Relaxed structures: P-6m2 MoP(0001) on P-1 Ca2V2O7(001)

10 cells of MoP(0001) on 2 of Ca2V2O7(001), with [2-1-10] along [100]; the film is strained by +2.9% and −1.8% in the plane and −0.2% along its normal. The learned potential PET-MAD placed the film on the substrate, for up to three pairs of terminations. DFT then relaxed up to 6 Å on each side of the interface, with the rest of the substrate held and the rest of the film rigid, and the same atoms of each slab alone.

The interface (24 Ca, 40 Mo, 84 O, 40 P and 24 V atoms), relaxed in r2SCAN+rVV10:
212
Lattice="6.6486 0 0 1.6758 13.7286 0 0 0 44.8" pbc="T T F"
O 1.337 0.09 6.717
O 2.175 6.955 6.717
O 4.579 5.498 7.399
O 5.417 12.363 7.399
V 3.209 6.657 7.903
V 4.047 13.521 7.903
O 6.662 3.547 8.158
O 7.5 10.411 8.158
O 3.062 1.297 8.466
O 3.9 8.162 8.466
V 5.536 4.713 8.635
V 6.374 11.577 8.635
Ca 2.183 3.4 8.896
Ca 3.021 10.264 8.896
O 2.379 5.762 9.102
O 3.217 12.626 9.102
Ca 5.218 1.491 9.21
Ca 6.056 8.355 9.21
O 4.451 3.724 9.537
O 5.289 10.588 9.537
O 6.191 5.923 9.626
O 7.029 12.787 9.626
O 0.417 1.528 10.685
O 1.255 8.392 10.685
O 1.947 3.742 11.208
Ca 1.336 6.041 11.201
O 2.784 10.606 11.208
Ca 2.174 12.906 11.201
O 4.137 1.696 11.307
O 4.975 8.561 11.307
O 3.569 6.208 11.741
O 4.407 13.072 11.741
Ca 4.319 4.03 11.816
Ca 5.157 10.894 11.816
V 0.998 2.507 11.946
V 1.836 9.371 11.946
V 3.663 0.553 12.408
V 4.501 7.418 12.408
O 6.032 6.394 12.553
O 6.87 13.258 12.553
O 6.347 3.243 12.748
O 7.185 10.107 12.748
O 1.978 1.535 13.004
O 2.816 8.399 13.004
O 1.446 5.657 13.777
O 2.284 12.521 13.777
O 3.726 3.948 14.034
O 4.564 10.812 14.034
O 4.059 0.823 14.211
O 4.897 7.687 14.211
V 6.433 6.652 14.362
V 7.271 13.517 14.362
V 2.442 4.715 14.85
V 3.28 11.579 14.85
O 6.514 1.019 15.047
Ca 5.736 3.188 15.046
O 7.352 7.883 15.047
Ca 6.574 10.052 15.046
Ca 2.121 1.222 15.461
O 5.944 5.507 15.46
Ca 2.959 8.086 15.461
O 6.782 12.372 15.46
O 1.485 3.511 15.647
O 2.323 10.375 15.647
O 3.067 5.742 16.046
O 3.905 12.607 16.046
O 3.928 1.34 17.016
O 4.766 8.204 17.016
O 5.51 3.571 17.415
O 6.347 10.436 17.415
O 1.051 1.575 17.602
Ca 4.874 5.86 17.6
O 1.889 8.439 17.602
Ca 5.712 12.725 17.6
Ca 1.259 3.894 18.015
O 7.129 6.063 18.015
Ca 2.097 10.759 18.015
O 7.967 12.928 18.015
V 4.552 2.367 18.211
V 5.39 9.232 18.211
V 0.561 0.43 18.7
V 1.399 7.294 18.7
O 2.935 6.26 18.851
O 3.773 13.124 18.851
O 3.269 3.134 19.028
O 4.106 9.998 19.028
O 5.548 1.426 19.285
O 6.386 8.29 19.285
O 5.016 5.548 20.058
O 5.854 12.412 20.058
O 0.663 3.782 20.179
O 1.472 10.717 20.303
O 0.913 0.574 20.528
O 1.752 7.476 20.538
V 3.341 6.514 20.655
V 4.161 13.343 20.663
V 6.007 4.479 21.004
V 6.795 11.39 21.12
Ca 2.603 3.054 21.247
O 3.35 0.9 21.256
O 4.188 7.806 21.32
Ca 3.42 9.959 21.362
Ca 5.604 0.943 21.63
O 4.995 3.244 21.606
Ca 6.431 7.845 21.707
O 2.906 5.396 21.813
O 5.777 10.148 21.768
O 3.755 12.258 21.901
O 6.643 5.279 22.352
O 7.358 12.288 22.451
O 0.539 1.824 23.208
O 1.165 9.027 23.373
O 2.727 3.345 23.54
O 4.619 1.345 23.643
O 5.586 7.247 23.79
Ca 5.187 3.5 23.874
Ca 1.794 5.572 23.879
O 3.569 10.212 24.007
Ca 5.969 10.481 24.07
Ca 2.974 12.792 24.065
V 1.547 2.495 24.383
V 2.239 9.346 24.643
O 4.028 5.094 24.93
O 2.751 7.509 24.925
V 4.371 0.393 24.993
O 2.397 1.012 25.02
O 0.569 3.975 24.957
V 4.503 6.784 24.956
O 5.374 12.453 25.062
O 7.902 13.717 25.371
O 1.35 10.743 25.498
O 5.593 9.013 25.813
Mo 5.648 1.268 27.018
Mo 2.309 1.533 27.013
Mo 0.67 4.156 26.959
Mo 3.907 4.531 26.974
Mo 2.402 7.22 27.03
Mo 1.859 12.493 27.039
Mo 5.548 7.314 27.11
Mo 7.023 9.827 27.116
Mo 4.208 9.747 27.189
Mo 5.462 12.463 27.152
P 3.946 2.519 28.404
P 2.224 5.239 28.43
P 5.642 5.184 28.426
P 0.597 2.414 28.522
P 3.752 13.376 28.466
P 7.343 7.947 28.574
P 2.301 10.642 28.565
P 7.092 13.395 28.646
P 3.925 7.928 28.652
P 5.581 10.735 28.744
Mo 2.255 1.556 30.147
Mo 0.608 4.303 30.137
Mo 3.908 4.319 30.133
Mo 5.558 1.578 30.151
Mo 2.257 7.034 30.189
Mo 5.624 7.022 30.176
Mo 3.912 9.797 30.238
Mo 7.272 9.792 30.204
Mo 2.219 12.538 30.172
Mo 5.498 12.575 30.242
P 0.591 2.446 31.738
P 3.899 2.466 31.725
P 2.252 5.175 31.745
P 5.575 5.173 31.734
P 3.929 7.919 31.77
P 7.24 7.933 31.772
P 2.252 10.694 31.776
P 5.582 10.688 31.79
P 7.225 13.447 31.764
P 3.87 13.455 31.769
Mo 2.241 1.562 33.34
Mo 5.565 1.562 33.34
Mo 0.581 4.307 33.34
Mo 3.906 4.307 33.34
Mo 2.246 7.053 33.34
Mo 5.571 7.053 33.34
Mo 3.911 9.799 33.34
Mo 7.235 9.799 33.34
Mo 2.252 12.544 33.34
Mo 5.576 12.544 33.34
P 0.577 2.458 34.93
P 3.901 2.458 34.93
P 2.242 5.204 34.93
P 5.566 5.204 34.93
P 3.907 7.949 34.93
P 7.231 7.949 34.93
P 2.248 10.695 34.93
P 5.572 10.695 34.93
P 3.912 13.441 34.93
P 7.237 13.441 34.93
Mo 2.239 1.558 36.514
Mo 5.564 1.558 36.514
Mo 0.58 4.304 36.514
Mo 3.904 4.304 36.514
Mo 2.245 7.05 36.514
Mo 5.569 7.05 36.514
Mo 3.91 9.795 36.514
Mo 7.234 9.795 36.514
Mo 2.251 12.541 36.514
Mo 5.575 12.541 36.514
P 0.578 2.449 38.093
P 3.902 2.449 38.093
P 2.243 5.195 38.093
P 5.567 5.195 38.093
P 3.908 7.941 38.093
P 7.232 7.941 38.093
P 2.248 10.687 38.093
P 5.573 10.687 38.093
P 3.913 13.432 38.093
P 7.238 13.432 38.093

The strained slab of P-6m2 MoP(0001) alone (40 Mo and 40 P atoms), relaxed in r2SCAN+rVV10:
80
Lattice="6.6486 0 0 1.6758 13.7286 0 0 0 25.6" pbc="T T F"
Mo 2.279 1.597 7.334
Mo 5.604 1.596 7.334
Mo 0.621 4.342 7.334
Mo 3.943 4.342 7.334
Mo 2.285 7.087 7.334
Mo 5.609 7.088 7.334
Mo 3.951 9.834 7.334
Mo 7.273 9.834 7.334
Mo 2.291 12.579 7.334
Mo 5.615 12.578 7.334
P 0.617 2.464 8.723
P 3.942 2.464 8.723
P 2.282 5.21 8.724
P 5.606 5.21 8.722
P 3.947 7.955 8.723
P 7.271 7.955 8.722
P 2.287 10.701 8.722
P 5.612 10.701 8.724
P 3.952 13.447 8.723
P 7.277 13.447 8.723
Mo 2.28 1.584 10.391
Mo 5.604 1.584 10.392
Mo 0.62 4.329 10.391
Mo 3.945 4.329 10.391
Mo 2.285 7.075 10.392
Mo 5.609 7.075 10.391
Mo 3.95 9.821 10.392
Mo 7.274 9.821 10.391
Mo 2.29 12.566 10.391
Mo 5.615 12.567 10.392
P 0.618 2.474 11.96
P 3.942 2.474 11.961
P 2.283 5.22 11.961
P 5.607 5.22 11.961
P 3.948 7.965 11.961
P 7.272 7.965 11.96
P 2.288 10.711 11.961
P 5.613 10.711 11.961
P 3.953 13.457 11.961
P 7.277 13.457 11.961
Mo 2.28 1.587 13.554
Mo 5.604 1.587 13.554
Mo 0.62 4.333 13.554
Mo 3.944 4.333 13.554
Mo 2.285 7.079 13.554
Mo 5.609 7.079 13.554
Mo 3.95 9.825 13.554
Mo 7.274 9.825 13.554
Mo 2.29 12.57 13.554
Mo 5.615 12.57 13.554
P 0.616 2.484 15.144
P 3.94 2.484 15.144
P 2.281 5.229 15.144
P 5.605 5.229 15.144
P 3.946 7.975 15.144
P 7.27 7.975 15.144
P 2.286 10.721 15.144
P 5.611 10.721 15.144
P 3.951 13.467 15.144
P 7.275 13.467 15.144
Mo 2.278 1.584 16.728
Mo 5.603 1.584 16.728
Mo 0.619 4.33 16.728
Mo 3.943 4.33 16.728
Mo 2.284 7.075 16.728
Mo 5.608 7.075 16.728
Mo 3.949 9.821 16.728
Mo 7.273 9.821 16.728
Mo 2.289 12.567 16.728
Mo 5.614 12.567 16.728
P 0.617 2.475 18.307
P 3.941 2.475 18.307
P 2.282 5.221 18.307
P 5.606 5.221 18.307
P 3.946 7.967 18.307
P 7.271 7.967 18.307
P 2.287 10.712 18.307
P 5.611 10.712 18.307
P 3.952 13.458 18.307
P 7.276 13.458 18.307

The interface (24 Ca, 40 Mo, 84 O, 40 P and 24 V atoms), relaxed in r2SCAN+rVV10:
212
Lattice="6.6486 0 0 1.6758 13.7286 0 0 0 44.8" pbc="T T F"
O 3.569 1.613 7.113
O 4.407 8.477 7.113
O 0.519 1.818 7.641
O 1.357 8.683 7.641
O 5.007 3.964 7.723
O 5.845 10.828 7.723
O 6.789 6.246 7.891
O 7.627 13.11 7.891
Ca 4.532 6.264 7.952
Ca 5.37 13.128 7.952
V 4.084 2.631 8.308
Ca 0.667 4.024 8.292
V 4.922 9.496 8.308
Ca 1.504 10.888 8.292
V 6.723 0.667 8.695
V 7.561 7.531 8.695
O 2.492 6.526 8.926
O 3.33 13.39 8.926
O 2.723 3.261 9.149
O 3.561 10.125 9.149
O 5.067 1.524 9.323
O 5.905 8.388 9.323
O 4.552 5.775 10.216
O 5.39 12.639 10.216
O 6.795 4.028 10.496
O 7.633 10.892 10.496
O 0.489 0.94 10.556
O 1.327 7.804 10.556
V 2.813 6.795 10.752
V 3.651 13.659 10.752
V 5.509 4.818 11.283
V 6.347 11.682 11.283
Ca 2.18 3.286 11.444
Ca 3.018 10.15 11.444
O 2.939 1.102 11.462
O 3.777 7.967 11.462
Ca 5.206 1.323 11.82
O 2.341 5.623 11.822
Ca 6.044 8.187 11.82
O 3.179 12.488 11.822
O 4.545 3.616 12.058
O 5.383 10.48 12.058
O 6.145 5.851 12.449
O 6.983 12.716 12.449
O 0.357 1.449 13.419
O 1.195 8.313 13.419
O 1.939 3.68 13.818
O 2.777 10.544 13.818
O 4.129 1.684 14.005
Ca 1.303 5.969 14.004
O 4.967 8.548 14.005
Ca 2.141 12.833 14.004
Ca 4.337 4.003 14.419
O 3.559 6.172 14.418
Ca 5.175 10.867 14.419
O 4.397 13.037 14.418
V 0.982 2.476 14.614
V 1.82 9.341 14.614
V 3.64 0.539 15.103
V 4.478 7.403 15.103
O 6.014 6.369 15.254
O 6.852 13.233 15.254
O 6.347 3.243 15.431
O 7.185 10.107 15.431
O 1.978 1.535 15.688
O 2.816 8.399 15.688
O 1.446 5.657 16.461
O 2.284 12.521 16.461
O 3.726 3.948 16.717
O 4.564 10.812 16.717
O 4.059 0.823 16.895
O 4.897 7.687 16.895
V 6.433 6.652 17.046
V 7.271 13.517 17.046
V 2.442 4.715 17.534
V 3.28 11.579 17.534
O 6.514 1.019 17.731
Ca 5.736 3.188 17.73
O 7.352 7.883 17.731
Ca 6.574 10.052 17.73
Ca 2.121 1.222 18.145
O 5.944 5.507 18.144
Ca 2.959 8.086 18.145
O 6.782 12.372 18.144
O 1.485 3.511 18.33
O 2.323 10.375 18.33
O 3.067 5.742 18.73
O 3.905 12.607 18.73
O 3.928 1.34 19.7
O 4.766 8.204 19.7
O 5.486 3.614 20.082
O 6.38 10.443 20.066
Ca 4.952 5.905 20.336
O 1.959 8.408 20.347
Ca 5.687 12.732 20.319
O 1.147 1.491 20.36
Ca 2.113 10.792 20.634
Ca 1.184 3.814 20.726
O 7.917 12.909 20.746
V 5.422 9.242 20.848
V 4.52 2.403 20.854
O 7.229 6.023 20.911
V 0.636 0.316 21.423
V 1.574 7.272 21.489
O 4.143 10.033 21.649
O 3.73 12.931 21.642
O 3.219 3.106 21.719
O 3.09 6.313 21.684
O 5.53 1.466 21.858
O 6.369 8.285 21.922
O 4.971 5.471 22.93
O 1.402 10.735 22.898
O 5.839 12.605 22.917
O 0.56 3.706 23.124
O 0.883 0.594 23.249
O 2.029 7.798 23.276
V 3.468 6.527 23.541
V 3.986 13.146 23.531
Ca 3.352 9.736 23.743
V 6.888 11.549 23.826
Ca 2.612 3.024 23.928
Ca 5.394 1.011 24.015
V 5.984 4.506 23.982
Ca 6.598 8.143 24.126
O 3.149 0.655 24.544
O 4.389 7.823 24.486
O 3.489 11.842 24.546
O 4.845 3.147 24.556
O 2.89 5.344 24.607
O 6.766 5.932 24.695
O 5.901 10.351 24.66
O 7.45 12.699 25.111
Mo 6.578 11.18 26.53
Mo 2.918 0.426 26.598
Mo 4.833 3.038 26.607
Mo 6.524 5.68 26.631
Mo 4.518 8.237 26.572
Mo 3.111 11.351 26.574
Mo 6.451 0.066 26.733
Mo 3.025 5.668 26.67
Mo 1.57 8.405 26.731
Mo 1.28 2.859 26.782
P 4.757 10.253 27.918
P 6.384 7.596 28.041
P 3.122 2.175 28.095
P 4.769 4.858 28.096
P 1.495 10.33 28.053
P 6.303 13.073 28.058
P 6.305 2.015 28.159
P 1.426 4.793 28.151
P 3.08 7.488 28.207
P 3.15 13.07 28.163
Mo 3.085 0.242 29.746
Mo 1.399 8.461 29.744
Mo 4.763 8.454 29.721
Mo 3.122 11.188 29.729
Mo 6.404 11.176 29.681
Mo 6.377 0.184 29.762
Mo 1.4 2.946 29.77
Mo 4.737 2.977 29.767
Mo 3.09 5.672 29.778
Mo 6.412 5.72 29.754
P 3.075 2.078 31.335
P 6.394 2.052 31.329
P 1.409 4.808 31.333
P 4.756 4.823 31.335
P 3.082 7.567 31.322
P 6.406 7.569 31.324
P 1.426 10.321 31.298
P 4.761 10.305 31.297
P 3.093 13.042 31.318
P 6.401 13.025 31.312
Mo 3.075 0.209 32.908
Mo 6.399 0.209 32.908
Mo 1.415 2.955 32.908
Mo 4.74 2.955 32.908
Mo 3.08 5.701 32.908
Mo 6.405 5.701 32.908
Mo 1.421 8.447 32.908
Mo 4.745 8.447 32.908
Mo 3.086 11.192 32.908
Mo 6.41 11.192 32.908
P 3.079 2.059 34.497
P 6.404 2.059 34.497
P 1.42 4.804 34.497
P 4.744 4.804 34.497
P 3.085 7.55 34.497
P 6.409 7.55 34.497
P 1.425 10.296 34.497
P 4.75 10.296 34.497
P 3.09 13.042 34.497
P 6.414 13.042 34.497
Mo 3.076 0.213 36.081
Mo 6.401 0.213 36.081
Mo 1.417 2.958 36.081
Mo 4.741 2.958 36.081
Mo 3.082 5.704 36.081
Mo 6.406 5.704 36.081
Mo 1.422 8.45 36.081
Mo 4.747 8.45 36.081
Mo 3.087 11.196 36.081
Mo 6.412 11.196 36.081
P 3.078 2.067 37.661
P 6.403 2.067 37.661
P 1.419 4.813 37.661
P 4.743 4.813 37.661
P 3.084 7.559 37.661
P 6.408 7.559 37.661
P 1.424 10.305 37.661
P 4.749 10.305 37.661
P 3.089 13.05 37.661
P 6.414 13.05 37.661

The interface (24 Ca, 40 Mo, 84 O, 40 P and 24 V atoms), relaxed in r2SCAN+rVV10:
212
Lattice="6.6486 0 0 1.6758 13.7286 0 0 0 44.8" pbc="T T F"
O 3.569 1.613 6.963
O 4.407 8.477 6.963
O 0.519 1.818 7.491
O 1.357 8.683 7.491
O 5.007 3.964 7.573
O 5.845 10.828 7.573
O 6.789 6.246 7.741
O 7.627 13.11 7.741
Ca 4.532 6.264 7.802
Ca 5.37 13.128 7.802
Ca 0.667 4.024 8.142
Ca 1.504 10.888 8.142
V 4.084 2.631 8.158
V 4.922 9.496 8.158
V 6.723 0.667 8.546
V 7.561 7.531 8.546
O 2.492 6.526 8.776
O 3.33 13.39 8.776
O 2.723 3.261 8.999
O 3.561 10.125 8.999
O 5.067 1.524 9.173
O 5.905 8.388 9.173
O 4.552 5.775 10.066
O 5.39 12.639 10.066
O 6.795 4.028 10.346
O 7.633 10.892 10.346
O 0.489 0.94 10.406
O 1.327 7.804 10.406
V 2.813 6.795 10.602
V 3.651 13.659 10.602
V 5.509 4.818 11.133
V 6.347 11.682 11.133
O 2.939 1.102 11.312
Ca 2.18 3.286 11.294
O 3.777 7.967 11.312
Ca 3.018 10.15 11.294
Ca 5.206 1.323 11.671
O 2.341 5.623 11.672
Ca 6.044 8.187 11.671
O 3.179 12.488 11.672
O 4.545 3.616 11.908
O 5.383 10.48 11.908
O 6.145 5.851 12.299
O 6.983 12.716 12.299
O 0.357 1.449 13.269
O 1.195 8.313 13.269
O 1.939 3.68 13.668
O 2.777 10.544 13.668
O 4.129 1.684 13.855
Ca 1.303 5.969 13.854
O 4.967 8.548 13.855
Ca 2.141 12.833 13.854
Ca 4.337 4.003 14.269
O 3.559 6.172 14.268
Ca 5.175 10.867 14.269
O 4.397 13.037 14.268
V 0.982 2.476 14.464
V 1.82 9.341 14.464
V 3.64 0.539 14.953
V 4.478 7.403 14.953
O 6.014 6.369 15.104
O 6.852 13.233 15.104
O 6.347 3.243 15.281
O 7.185 10.107 15.281
O 1.978 1.535 15.538
O 2.816 8.399 15.538
O 1.446 5.657 16.311
O 2.284 12.521 16.311
O 3.726 3.948 16.567
O 4.564 10.812 16.567
O 4.059 0.823 16.745
O 4.897 7.687 16.745
V 6.433 6.652 16.896
V 7.271 13.517 16.896
V 2.442 4.715 17.384
V 3.28 11.579 17.384
O 6.514 1.019 17.581
Ca 5.736 3.188 17.58
O 7.352 7.883 17.581
Ca 6.574 10.052 17.58
Ca 2.121 1.222 17.995
O 5.944 5.507 17.994
Ca 2.959 8.086 17.995
O 6.782 12.372 17.994
O 1.485 3.511 18.18
O 2.323 10.375 18.18
O 3.067 5.742 18.579
O 3.905 12.607 18.579
O 3.928 1.34 19.55
O 4.766 8.204 19.55
O 5.489 3.585 19.977
O 6.36 10.436 19.963
O 1.055 1.542 20.146
Ca 4.921 5.889 20.135
Ca 5.75 12.751 20.144
O 1.904 8.409 20.176
Ca 1.257 3.842 20.54
Ca 2.111 10.72 20.532
O 8.028 12.879 20.482
O 7.194 6.022 20.577
V 4.526 2.362 20.749
V 5.396 9.226 20.742
V 0.557 0.384 21.215
V 1.424 7.266 21.272
O 3.845 13.153 21.414
O 3.047 6.31 21.453
O 4.11 9.997 21.538
O 3.227 3.091 21.551
O 5.521 1.332 21.739
O 6.372 8.245 21.787
O 0.61 3.749 22.79
O 1.53 10.782 22.839
O 6.096 12.606 22.839
O 5.272 5.715 22.988
O 0.828 0.566 23.06
O 1.728 7.518 23.089
V 3.316 6.562 23.248
V 4.083 13.396 23.222
V 5.957 4.304 23.71
O 4.841 3.096 23.843
Ca 3.49 9.948 23.837
V 6.909 11.406 23.752
O 3.241 0.896 23.998
Ca 2.514 3.065 24.008
O 4.165 7.832 23.971
O 5.864 10.153 24.031
Ca 5.479 0.863 24.112
O 2.877 5.334 24.209
Ca 6.383 7.825 24.25
O 3.732 12.153 24.206
O 7.63 12.302 25.239
O 6.61 4.396 25.388
P 1.323 1.394 26.749
P 4.641 1.371 26.82
P 3.001 4.078 26.83
P 4.703 6.823 26.828
P 1.345 6.875 26.804
P 2.983 9.527 26.791
P 6.363 9.483 26.859
P 4.678 12.348 26.851
P 7.896 12.295 26.86
P 6.388 4.178 26.967
Mo 2.968 0.475 28.4
Mo 6.323 0.46 28.374
Mo 1.359 3.18 28.438
Mo 4.662 3.201 28.404
Mo 3.006 5.949 28.412
Mo 4.656 8.677 28.425
Mo 3.008 11.42 28.365
Mo 6.292 11.386 28.413
Mo 6.352 5.997 28.472
Mo 1.369 8.666 28.466
P 1.326 1.324 30.021
P 4.657 1.329 29.988
P 3.009 4.092 30.01
P 6.332 4.09 30.011
P 1.367 6.829 30.044
P 4.654 6.831 30.029
P 3.012 9.589 30.023
P 6.329 9.553 30.033
P 4.657 12.325 29.998
P 7.984 12.314 29.966
Mo 2.998 0.44 31.587
Mo 6.312 0.433 31.579
Mo 1.34 3.185 31.592
Mo 4.665 3.185 31.586
Mo 3.007 5.93 31.602
Mo 6.329 5.936 31.604
Mo 1.353 8.684 31.605
Mo 4.66 8.681 31.6
Mo 2.997 11.435 31.582
Mo 6.332 11.428 31.585
P 1.335 1.33 33.185
P 4.659 1.33 33.185
P 3 4.076 33.185
P 6.324 4.076 33.185
P 1.34 6.822 33.185
P 4.665 6.822 33.185
P 3.005 9.568 33.185
P 6.33 9.568 33.185
P 4.67 12.313 33.185
P 7.995 12.313 33.185
Mo 2.998 0.439 34.759
Mo 6.322 0.439 34.759
Mo 1.338 3.184 34.759
Mo 4.663 3.184 34.759
Mo 3.003 5.93 34.759
Mo 6.327 5.93 34.759
Mo 1.344 8.676 34.759
Mo 4.668 8.676 34.759
Mo 3.009 11.422 34.759
Mo 6.333 11.422 34.759
P 1.336 1.331 36.422
P 4.661 1.331 36.422
P 3.001 4.077 36.422
P 6.325 4.077 36.422
P 1.342 6.822 36.422
P 4.666 6.822 36.422
P 3.007 9.568 36.422
P 6.331 9.568 36.422
P 4.672 12.314 36.422
P 7.996 12.314 36.422
Mo 2.998 0.457 37.842
Mo 6.322 0.457 37.842
Mo 1.339 3.203 37.842
Mo 4.663 3.203 37.842
Mo 3.003 5.949 37.842
Mo 6.328 5.949 37.842
Mo 1.344 8.694 37.842
Mo 4.668 8.694 37.842
Mo 3.009 11.44 37.842
Mo 6.333 11.44 37.842

The strained slab of P-6m2 MoP(0001) alone (40 Mo and 40 P atoms), relaxed in r2SCAN+rVV10:
80
Lattice="6.6486 0 0 1.6758 13.7286 0 0 0 25.6" pbc="T T F"
P 1.34 1.356 7.306
P 4.665 1.356 7.306
P 3.005 4.102 7.306
P 6.33 4.102 7.306
P 1.346 6.848 7.306
P 4.67 6.848 7.306
P 3.011 9.593 7.306
P 6.335 9.593 7.306
P 4.676 12.339 7.306
P 8 12.339 7.306
Mo 3.001 0.467 8.866
Mo 6.325 0.467 8.866
Mo 1.342 3.213 8.866
Mo 4.666 3.213 8.866
Mo 3.007 5.959 8.866
Mo 6.331 5.958 8.866
Mo 1.347 8.704 8.866
Mo 4.671 8.704 8.866
Mo 3.012 11.45 8.866
Mo 6.336 11.45 8.866
P 1.339 1.359 10.488
P 4.663 1.359 10.488
P 3.004 4.105 10.488
P 6.328 4.105 10.488
P 1.344 6.85 10.488
P 4.669 6.85 10.488
P 3.009 9.596 10.488
P 6.334 9.596 10.488
P 4.674 12.342 10.488
P 7.998 12.342 10.487
Mo 3 0.466 12.054
Mo 6.325 0.466 12.054
Mo 1.341 3.212 12.054
Mo 4.665 3.212 12.054
Mo 3.006 5.958 12.054
Mo 6.33 5.958 12.054
Mo 1.346 8.703 12.054
Mo 4.671 8.703 12.054
Mo 3.011 11.449 12.054
Mo 6.336 11.449 12.054
P 1.338 1.354 13.649
P 4.662 1.354 13.649
P 3.003 4.1 13.649
P 6.327 4.1 13.649
P 1.344 6.846 13.649
P 4.668 6.846 13.649
P 3.009 9.591 13.649
P 6.333 9.591 13.649
P 4.673 12.337 13.649
P 7.998 12.337 13.649
Mo 3.001 0.463 15.223
Mo 6.325 0.463 15.223
Mo 1.341 3.208 15.223
Mo 4.666 3.208 15.223
Mo 3.006 5.954 15.223
Mo 6.331 5.954 15.223
Mo 1.347 8.7 15.223
Mo 4.671 8.7 15.223
Mo 3.012 11.446 15.223
Mo 6.336 11.446 15.223
P 1.339 1.355 16.887
P 4.664 1.355 16.887
P 3.004 4.101 16.887
P 6.329 4.101 16.887
P 1.345 6.846 16.887
P 4.669 6.846 16.887
P 3.01 9.592 16.887
P 6.334 9.592 16.887
P 4.675 12.338 16.887
P 7.999 12.338 16.887
Mo 3.001 0.481 18.306
Mo 6.325 0.481 18.306
Mo 1.342 3.227 18.306
Mo 4.666 3.227 18.306
Mo 3.007 5.972 18.306
Mo 6.331 5.972 18.306
Mo 1.347 8.718 18.306
Mo 4.672 8.718 18.306
Mo 3.012 11.464 18.306
Mo 6.337 11.464 18.306
